Relaxed structures: R-3m BaSiF6(10-10) on Fm-3m CaO(100)

1 cell of BaSiF6(10-10) on 4 of CaO(100), with [1-210] along [011]; the film is strained by −2.3% and −5.0% in the plane and +4.2% along its normal. The learned potential PET-MAD placed the film on the substrate, for up to three pairs of terminations. DFT then relaxed up to 6 Å on each side of the interface, with the rest of the substrate held and the rest of the film rigid, and the same atoms of each slab alone.

The interface (9 Ba, 32 Ca, 54 F, 32 O and 9 Si atoms), relaxed in r2SCAN+rVV10:
136
Lattice="6.7783 0 0 0 6.7783 0 0 0 51.84" pbc="T T F"
Ca 1.696 1.692 6.531
Ca 5.085 1.692 6.531
Ca 1.696 5.081 6.531
Ca 5.085 5.081 6.531
O -0.001 3.386 6.562
O 3.389 3.386 6.562
O -0.001 6.775 6.562
O 3.389 6.775 6.562
O 1.694 1.694 8.907
O 5.083 1.694 8.907
Ca 0.001 3.388 8.897
Ca 3.39 3.388 8.897
O 1.694 5.084 8.907
O 5.083 5.084 8.907
Ca 0.001 6.777 8.897
Ca 3.39 6.777 8.897
O 0 0 11.289
O 3.389 0 11.289
Ca 1.695 1.695 11.289
Ca 5.084 1.695 11.289
O 0 3.389 11.289
O 3.389 3.389 11.289
Ca 1.695 5.084 11.289
Ca 5.084 5.084 11.289
Ca 0 0 13.685
Ca 3.389 0 13.685
O 1.695 1.695 13.685
O 5.084 1.695 13.685
Ca 0 3.389 13.685
Ca 3.389 3.389 13.685
O 1.695 5.084 13.685
O 5.084 5.084 13.685
O 0 0 16.082
O 3.389 0 16.082
Ca 1.695 1.695 16.082
Ca 5.084 1.695 16.082
O 0 3.389 16.082
O 3.389 3.389 16.082
Ca 1.695 5.084 16.082
Ca 5.084 5.084 16.082
Ca 0 0 18.478
Ca 3.389 0 18.478
O 1.695 1.695 18.478
O 5.084 1.695 18.478
Ca 0 3.389 18.478
Ca 3.389 3.389 18.478
O 1.695 5.084 18.478
O 5.084 5.084 18.478
Ca 5.083 1.707 20.832
Ca 1.693 1.701 20.866
O 0.003 3.414 20.878
O 3.384 3.414 20.878
Ca 1.694 5.082 20.892
Ca 5.083 5.073 20.879
O 3.397 6.758 20.887
O 6.768 6.758 20.888
O 5.086 1.753 23.027
Ca 3.392 0.047 23.241
Ca 6.772 0.045 23.239
O 1.691 1.676 23.186
Ca 0.005 3.345 23.286
Ca 3.377 3.345 23.281
O 1.694 5.106 23.254
O 5.081 5.059 23.555
F 5.002 0.553 25.268
F 6.208 2.633 25.747
F 3.849 2.656 25.742
Ba 5.041 5.03 26.426
Si 5.018 1.701 26.505
F 3.816 0.747 27.246
F 6.211 0.726 27.241
F 1.642 3.034 27.383
F 5.028 2.735 27.837
F 0.475 5.062 27.925
F 2.827 5.051 27.936
Si 1.644 4.079 28.673
Ba 1.628 0.716 28.759
F 0.45 3.139 29.428
F 2.821 3.123 29.435
F 5.054 5.362 29.54
F 1.646 5.117 30.006
F 3.844 0.556 30.191
F 6.191 0.601 30.2
Ba 5.021 2.977 30.879
Si 5.03 6.363 30.896
F 3.881 5.34 31.605
F 6.224 5.414 31.608
F 1.67 0.848 31.678
F 4.997 0.581 32.263
F 0.443 2.793 32.333
F 2.783 2.868 32.336
Si 1.639 1.844 33.042
Ba 1.64 5.233 33.044
F 0.492 0.821 33.75
F 2.834 0.895 33.752
F 5.059 3.108 33.822
F 1.608 2.841 34.407
F 3.832 5.053 34.477
F 6.173 5.128 34.48
Ba 5.029 0.715 35.188
Si 5.028 4.104 35.187
F 3.881 3.081 35.894
F 6.224 3.155 35.897
F 1.67 5.367 35.966
F 0.443 0.534 36.621
F 2.783 0.609 36.624
F 4.997 5.1 36.551
Ba 1.64 2.974 37.332
Si 1.639 6.363 37.331
F 0.492 5.34 38.038
F 2.834 5.414 38.041
F 5.059 0.848 38.11
F 1.608 0.581 38.695
F 3.832 2.793 38.765
F 6.173 2.868 38.768
Si 5.027 1.844 39.475
Ba 5.034 5.244 39.484
F 3.862 0.838 40.184
F 6.212 0.878 40.191
F 1.628 3.038 40.358
F 4.99 2.857 40.826
F 0.453 5.042 40.912
F 2.829 5.033 40.922
Ba 1.644 0.658 41.656
Si 1.633 4.094 41.666
F 0.464 3.102 42.396
F 2.79 3.1 42.413
F 5.044 5.504 42.538
F 1.633 5.121 42.974
F 3.839 0.696 43.22
F 6.217 0.694 43.216
Ba 5.023 3.117 43.776
Si 5.031 6.46 43.963
F 3.861 5.465 44.617
F 6.208 5.451 44.617
F 5.009 0.754 45.256

The strained slab of R-3m BaSiF6(10-10) alone (9 Ba, 54 F and 9 Si atoms), relaxed in r2SCAN+rVV10:
72
Lattice="6.7783 0 0 0 6.7783 0 0 0 33.6" pbc="T T F"
F 5.035 0.683 6.81
F 3.849 2.753 7.437
F 6.196 2.752 7.456
Si 5.016 1.76 8.094
Ba 5.022 5.098 8.262
F 3.814 0.756 8.819
F 6.204 0.752 8.84
F 1.639 3.113 9.072
F 4.997 2.706 9.533
F 0.47 5.13 9.609
F 2.815 5.121 9.633
Ba 1.625 0.786 10.369
Si 1.633 4.145 10.365
F 0.44 3.198 11.1
F 2.804 3.186 11.122
F 5.044 5.369 11.157
F 1.626 5.187 11.691
F 3.837 0.56 11.807
F 6.189 0.605 11.82
Ba 5.013 2.978 12.517
Si 5.023 6.374 12.518
F 3.875 5.352 13.225
F 6.217 5.426 13.228
F 1.664 0.86 13.297
F 4.991 0.593 13.882
F 0.436 2.805 13.952
F 2.777 2.88 13.955
Si 1.632 1.856 14.662
Ba 1.633 5.245 14.664
F 0.486 0.833 15.369
F 2.828 0.907 15.372
F 5.053 3.12 15.441
F 1.602 2.852 16.027
F 3.825 5.065 16.096
F 6.166 5.139 16.1
Ba 5.022 0.726 16.808
Si 5.021 4.116 16.806
F 3.875 3.093 17.514
F 6.217 3.167 17.516
F 1.664 5.379 17.586
F 0.436 0.546 18.241
F 2.777 0.621 18.244
F 4.991 5.112 18.171
Ba 1.633 2.986 18.952
Si 1.632 6.375 18.95
F 5.053 0.86 19.73
F 0.486 5.352 19.658
F 2.828 5.426 19.66
F 1.602 0.593 20.315
F 3.825 2.805 20.385
F 6.166 2.88 20.388
Si 5.021 1.856 21.094
Ba 5.028 5.256 21.104
F 3.856 0.849 21.804
F 6.206 0.89 21.811
F 1.622 3.05 21.978
F 4.983 2.869 22.445
F 2.822 5.045 22.542
F 0.446 5.054 22.531
Ba 1.638 0.67 23.276
Si 1.627 4.106 23.286
F 0.458 3.114 24.016
F 2.783 3.112 24.032
F 5.038 5.516 24.157
F 1.627 5.133 24.594
F 3.833 0.708 24.84
F 6.21 0.706 24.836
Ba 5.017 3.129 25.396
Si 5.024 6.472 25.583
F 3.855 5.477 26.236
F 6.201 5.463 26.236
F 5.002 0.766 26.875
